Relaxed structures from a DFT study of these cases:
- a parallel bilayer of BN in Ab Bc stacking; under a vertical pressure of 0.5 GPa, sites lettered from the bottom, anions in capitals
- a parallel bilayer of BN midway between Ab Bc and Ab Ca stacking; under a vertical pressure of 0.5 GPa, sites lettered from the bottom, anions in capitals
- a parallel bilayer of BN in Ab Ab stacking; under a vertical pressure of 0.5 GPa, sites lettered from the bottom, anions in capitals
- a parallel bilayer of BN sliding from Ab Bc to Ab Ca stacking; under a vertical pressure of 0.5 GPa, sites lettered from the bottom, anions in capitals
- a parallel bilayer of BN with its upper layer shifted 1/6 of the cell's long diagonal from Ab Ab stacking; under a vertical pressure of 0.5 GPa, sites lettered from the bottom, anions in capitals
- a parallel bilayer of BN with its upper layer shifted 5/12 of the cell's long diagonal from Ab Ab stacking; under a vertical pressure of 0.5 GPa, sites lettered from the bottom, anions in capitals

They can include metastable forms, forms that only their symmetry keeps from distorting, and reference structures, such as a clean host or a free molecule. Many lattices were held, and may come from another functional.

A free-standing sheet (2 B and 2 N atoms), relaxed in r2SCAN+rVV10 under a vertical pressure of 0.5 GPa:
4
Lattice="2.1632 -1.2489 0 2.1632 1.2489 0 0 0 18" pbc="T T F"
N 0 0 7.239
B 1.442 0 7.24
N 0 0 10.761
B 1.442 0 10.76

A free-standing sheet (2 B and 2 N atoms), relaxed in r2SCAN+rVV10 with the layers' lateral shift held under a vertical pressure of 0.5 GPa:
4
Lattice="2.1632 -1.2489 0 2.1632 1.2489 0 0 0 18" pbc="T T F"
N 0 0 7.306
B 1.442 0 7.308
N 0.721 0 10.694
B 2.163 0 10.693

A free-standing sheet (2 B and 2 N atoms), relaxed in r2SCAN+rVV10 under a vertical pressure of 0.5 GPa:
4
Lattice="2.1632 -1.2489 0 2.1632 1.2489 0 0 0 18" pbc="T T F"
N 0 0 7.375
B 1.442 0 7.377
N 1.442 0 10.624
B 2.884 0 10.623

A free-standing sheet (2 B and 2 N atoms), relaxed in r2SCAN+rVV10 with the layers' lateral shift held under a vertical pressure of 0.5 GPa:
4
Lattice="2.1632 -1.2489 0 2.1632 1.2489 0 0 0 18" pbc="T T F"
N 0 0 7.365
B 1.442 0 7.367
N 1.803 0 10.635
B 3.245 0 10.633

A free-standing sheet (2 B and 2 N atoms), relaxed in r2SCAN+rVV10 with the layers' lateral shift held under a vertical pressure of 0.5 GPa:
4
Lattice="2.1632 -1.2489 0 2.1632 1.2489 0 0 0 18" pbc="T T F"
N 0 0 7.357
B 1.442 0 7.358
N 2.163 0 10.643
B 3.606 0 10.642

A free-standing sheet (2 B and 2 N atoms), relaxed in rev-vdW-DF2 under a vertical pressure of 0.5 GPa:
4
Lattice="2.1726 -1.2544 0 2.1726 1.2544 0 0 0 18" pbc="T T F"
N 0 0 7.247
B 1.448 0 7.247
N 0 0 10.753
B 1.448 0 10.753

A free-standing sheet (2 B and 2 N atoms), relaxed in rev-vdW-DF2 with the layers' lateral shift held under a vertical pressure of 0.5 GPa:
4
Lattice="2.1726 -1.2544 0 2.1726 1.2544 0 0 0 18" pbc="T T F"
N 0 0 7.312
B 1.449 0 7.313
N 0.725 0 10.688
B 2.172 0 10.687

A free-standing sheet (2 B and 2 N atoms), relaxed in rev-vdW-DF2 under a vertical pressure of 0.5 GPa:
4
Lattice="2.1726 -1.2544 0 2.1726 1.2544 0 0 0 18" pbc="T T F"
N 0 0 7.381
B 1.448 0 7.382
N 1.448 0 10.618
B 2.897 0 10.618

A free-standing sheet (2 B and 2 N atoms), relaxed in rev-vdW-DF2 with the layers' lateral shift held under a vertical pressure of 0.5 GPa:
4
Lattice="2.1726 -1.2544 0 2.1726 1.2544 0 0 0 18" pbc="T T F"
N 0 0 7.371
B 1.448 0 7.372
N 1.81 0 10.629
B 3.259 0 10.628

A free-standing sheet (2 B and 2 N atoms), relaxed in rev-vdW-DF2 with the layers' lateral shift held under a vertical pressure of 0.5 GPa:
4
Lattice="2.1726 -1.2544 0 2.1726 1.2544 0 0 0 18" pbc="T T F"
N 0 0 7.362
B 1.449 0 7.363
N 2.172 0 10.638
B 3.621 0 10.637

A free-standing sheet (2 B and 2 N atoms), relaxed in optB86b-vdW under a vertical pressure of 0.5 GPa:
4
Lattice="2.1739 -1.2551 0 2.1739 1.2551 0 0 0 18" pbc="T T F"
N 0 0 7.254
B 1.449 0 7.254
N 0 0 10.746
B 1.449 0 10.746

A free-standing sheet (2 B and 2 N atoms), relaxed in optB86b-vdW with the layers' lateral shift held under a vertical pressure of 0.5 GPa:
4
Lattice="2.1739 -1.2551 0 2.1739 1.2551 0 0 0 18" pbc="T T F"
N 0 0 7.319
B 1.45 0 7.32
N 0.725 0 10.681
B 2.174 0 10.68

A free-standing sheet (2 B and 2 N atoms), relaxed in optB86b-vdW under a vertical pressure of 0.5 GPa:
4
Lattice="2.1739 -1.2551 0 2.1739 1.2551 0 0 0 18" pbc="T T F"
N 0 0 7.389
B 1.449 0 7.39
N 1.449 0 10.611
B 2.899 0 10.611

A free-standing sheet (2 B and 2 N atoms), relaxed in optB86b-vdW with the layers' lateral shift held under a vertical pressure of 0.5 GPa:
4
Lattice="2.1739 -1.2551 0 2.1739 1.2551 0 0 0 18" pbc="T T F"
N 0 0 7.378
B 1.449 0 7.38
N 1.811 0 10.621
B 3.261 0 10.621

A free-standing sheet (2 B and 2 N atoms), relaxed in optB86b-vdW with the layers' lateral shift held under a vertical pressure of 0.5 GPa:
4
Lattice="2.1739 -1.2551 0 2.1739 1.2551 0 0 0 18" pbc="T T F"
N 0 0 7.37
B 1.449 0 7.371
N 2.174 0 10.63
B 3.623 0 10.629

A free-standing sheet (2 B and 2 N atoms), relaxed in LDA under a vertical pressure of 0.5 GPa:
4
Lattice="2.156 -1.2447 0 2.156 1.2447 0 0 0 18" pbc="T T F"
N 0 0 7.248
B 1.437 0 7.249
N 0 0 10.752
B 1.437 0 10.751

A free-standing sheet (2 B and 2 N atoms), relaxed in LDA with the layers' lateral shift held under a vertical pressure of 0.5 GPa:
4
Lattice="2.156 -1.2447 0 2.156 1.2447 0 0 0 18" pbc="T T F"
N 0 0 7.328
B 1.438 0 7.33
N 0.719 0 10.672
B 2.156 0 10.671

A free-standing sheet (2 B and 2 N atoms), relaxed in LDA under a vertical pressure of 0.5 GPa:
4
Lattice="2.156 -1.2447 0 2.156 1.2447 0 0 0 18" pbc="T T F"
N 0 0 7.412
B 1.437 0 7.415
N 1.437 0 10.587
B 2.875 0 10.586

A free-standing sheet (2 B and 2 N atoms), relaxed in LDA with the layers' lateral shift held under a vertical pressure of 0.5 GPa:
4
Lattice="2.156 -1.2447 0 2.156 1.2447 0 0 0 18" pbc="T T F"
N 0 0 7.4
B 1.437 0 7.402
N 1.796 0 10.6
B 3.234 0 10.598

A free-standing sheet (2 B and 2 N atoms), relaxed in LDA with the layers' lateral shift held under a vertical pressure of 0.5 GPa:
4
Lattice="2.156 -1.2447 0 2.156 1.2447 0 0 0 18" pbc="T T F"
N 0 0 7.39
B 1.437 0 7.392
N 2.156 0 10.61
B 3.593 0 10.608

A free-standing sheet (2 B and 2 N atoms), relaxed in r2SCAN+rVV10 with the layers' lateral shift held under a vertical pressure of 0.5 GPa:
4
Lattice="2.1632 -1.2489 0 2.1632 1.2489 0 0 0 18" pbc="T T F"
N 2.163 -1.249 7.337
B 1.442 0 7.339
N 2.163 0.312 10.663
B 3.605 0.313 10.661
